Relaxed structures: Fm-3m TiN(100) on F-43m ErNiSb(110)

6 cells of TiN(100) on 2 of ErNiSb(110), with [011] along [001]; the film is strained by +4.4% and −1.5% in the plane and −0.4% along its normal. The learned potential PET-MAD placed the film on the substrate, for up to three pairs of terminations. DFT then relaxed up to 6 Å on each side of the interface, with the rest of the substrate held and the rest of the film rigid, and the same atoms of each slab alone.

The interface (20 Er, 36 N, 20 Ni, 20 Sb and 36 Ti atoms), relaxed in r2SCAN+rVV10:
132
Lattice="0 6.2516 0 -8.8411 0 0 0 0 48" pbc="T T F"
Sb -6.631 0.061 7.33
Sb -2.211 0.061 7.33
Er -6.634 3.178 7.386
Er -2.213 3.178 7.386
Ni -4.424 1.495 7.582
Ni -0.004 1.495 7.582
Sb -4.423 3.139 9.632
Sb -0.002 3.139 9.632
Er -4.42 0.001 9.656
Er 0 0.001 9.656
Ni -6.631 4.662 9.651
Ni -2.211 4.662 9.651
Sb -6.631 0 11.896
Sb -2.21 0 11.896
Ni -4.421 1.563 11.896
Ni 0 1.563 11.896
Er -6.631 3.126 11.896
Er -2.21 3.126 11.896
Er -4.421 0 14.106
Er 0 0 14.106
Sb -4.421 3.126 14.106
Sb 0 3.126 14.106
Ni -6.631 4.689 14.106
Ni -2.21 4.689 14.106
Sb -6.631 0 16.316
Sb -2.21 0 16.316
Ni -4.421 1.563 16.316
Ni 0 1.563 16.316
Er -6.631 3.126 16.316
Er -2.21 3.126 16.316
Er -4.421 0 18.527
Er 0 0 18.527
Sb -4.421 3.126 18.527
Sb 0 3.126 18.527
Ni -6.631 4.689 18.527
Ni -2.21 4.689 18.527
Sb -6.631 0 20.737
Sb -2.21 0 20.737
Ni -4.421 1.563 20.737
Ni 0 1.563 20.737
Er -6.631 3.126 20.737
Er -2.21 3.126 20.737
Ni -6.63 4.681 22.943
Ni -2.21 4.686 22.943
Sb -8.825 3.12 22.957
Sb -4.435 3.12 22.957
Er -8.836 6.246 22.96
Er -4.424 6.246 22.96
Er -2.209 3.114 25.125
Sb -6.63 0.08 25.191
Ni -4.405 1.552 25.165
Ni -0.013 1.552 25.165
Er -6.63 3.216 25.25
Sb -2.209 6.248 25.191
Sb -4.353 3.08 27.322
Sb -0.065 3.08 27.323
Ni -2.208 4.683 27.307
Er -4.371 0.012 27.526
Er -0.046 0.011 27.525
Ni -6.629 3.632 28.279
N -3.722 0.297 29.948
N -0.69 0.297 29.947
N -6.626 0.327 30.001
Ti -2.206 4.979 30.017
Ti -8.122 1.92 30.119
Ti -5.133 1.919 30.119
Ti -2.207 1.925 30.132
N -6.627 3.452 30.143
N -3.67 3.45 30.18
N -0.742 3.45 30.18
Ti -8.108 4.958 30.203
Ti -5.144 4.956 30.203
Ti -3.68 0.313 32.143
Ti -0.732 0.314 32.143
N -2.206 1.868 32.129
N -2.206 5.025 32.126
Ti -6.627 0.336 32.167
N -8.105 1.873 32.159
N -5.148 1.873 32.159
Ti -6.627 3.419 32.208
Ti -3.662 3.453 32.216
Ti -0.75 3.453 32.216
N -8.096 5.013 32.18
N -5.157 5.013 32.181
Ti -2.206 1.874 34.244
N -6.626 0.322 34.288
N -3.677 0.32 34.278
N -0.734 0.32 34.278
Ti -8.104 1.872 34.265
Ti -5.149 1.872 34.266
N -6.627 3.444 34.292
N -3.678 3.448 34.307
N -0.734 3.448 34.307
Ti -8.102 5.018 34.261
Ti -5.15 5.018 34.262
Ti -2.206 5.024 34.27
Ti -6.627 0.322 36.386
Ti -3.68 0.322 36.386
Ti -0.733 0.322 36.386
N -8.098 1.884 36.362
N -5.151 1.884 36.362
N -2.204 1.884 36.362
Ti -6.627 3.448 36.386
Ti -3.68 3.448 36.386
Ti -0.733 3.448 36.386
N -8.098 5.01 36.362
N -5.151 5.01 36.362
N -2.204 5.01 36.362
N -6.625 0.32 38.478
N -3.678 0.32 38.478
N -0.731 0.32 38.478
Ti -8.1 1.883 38.459
Ti -5.153 1.883 38.459
Ti -2.206 1.883 38.459
N -6.625 3.446 38.478
N -3.678 3.446 38.478
N -0.731 3.446 38.478
Ti -8.1 5.008 38.459
Ti -5.153 5.008 38.459
Ti -2.206 5.008 38.459
Ti -6.625 0.319 40.444
Ti -3.678 0.319 40.444
Ti -0.731 0.319 40.444
Ti -6.625 3.445 40.444
Ti -3.678 3.445 40.444
Ti -0.731 3.445 40.444
N -8.097 1.884 40.609
N -5.15 1.884 40.609
N -2.203 1.884 40.609
N -8.097 5.01 40.609
N -5.15 5.01 40.609
N -2.203 5.01 40.609

The strained slab of Fm-3m TiN(100) alone (36 N and 36 Ti atoms), relaxed in r2SCAN+rVV10:
72
Lattice="0 6.2516 0 -8.8411 0 0 0 0 24" pbc="T T F"
N -6.625 0.319 6.72
N -3.678 0.319 6.719
N -0.731 0.319 6.72
N -6.625 3.445 6.719
N -3.678 3.445 6.719
N -0.731 3.445 6.719
Ti -8.099 1.881 6.877
Ti -5.152 1.882 6.877
Ti -2.205 1.881 6.877
Ti -8.098 5.007 6.877
Ti -5.151 5.008 6.877
Ti -2.204 5.007 6.877
N -8.098 1.882 8.841
N -5.152 1.882 8.841
N -2.204 1.882 8.841
N -8.098 5.008 8.841
N -5.151 5.008 8.841
N -2.204 5.008 8.841
Ti -6.625 0.319 8.879
Ti -3.678 0.319 8.879
Ti -0.731 0.319 8.879
Ti -6.625 3.445 8.878
Ti -3.678 3.445 8.879
Ti -0.731 3.445 8.879
Ti -8.098 1.882 10.929
Ti -5.152 1.882 10.93
Ti -2.205 1.882 10.93
Ti -8.098 5.007 10.929
Ti -5.151 5.007 10.93
Ti -2.204 5.007 10.929
N -6.625 0.319 10.976
N -3.678 0.319 10.976
N -0.731 0.319 10.976
N -6.625 3.445 10.976
N -3.678 3.445 10.976
N -0.731 3.444 10.976
N -8.097 1.882 13.039
N -5.15 1.882 13.039
N -2.203 1.882 13.039
N -8.097 5.008 13.039
N -5.15 5.008 13.039
N -2.203 5.008 13.039
Ti -6.626 0.32 13.064
Ti -3.679 0.32 13.064
Ti -0.732 0.32 13.064
Ti -6.626 3.446 13.064
Ti -3.679 3.446 13.064
Ti -0.732 3.446 13.064
Ti -8.099 1.881 15.136
Ti -5.152 1.881 15.136
Ti -2.205 1.881 15.136
Ti -8.099 5.006 15.136
Ti -5.152 5.006 15.136
Ti -2.205 5.006 15.136
N -6.624 0.318 15.155
N -3.676 0.318 15.155
N -0.73 0.318 15.155
N -6.624 3.444 15.155
N -3.676 3.444 15.155
N -0.73 3.444 15.155
Ti -6.624 0.317 17.122
Ti -3.677 0.317 17.122
Ti -0.73 0.317 17.122
Ti -6.624 3.443 17.122
Ti -3.677 3.443 17.122
Ti -0.73 3.443 17.122
N -8.096 1.882 17.286
N -5.149 1.882 17.286
N -2.202 1.882 17.286
N -8.096 5.008 17.286
N -5.149 5.008 17.286
N -2.202 5.008 17.286
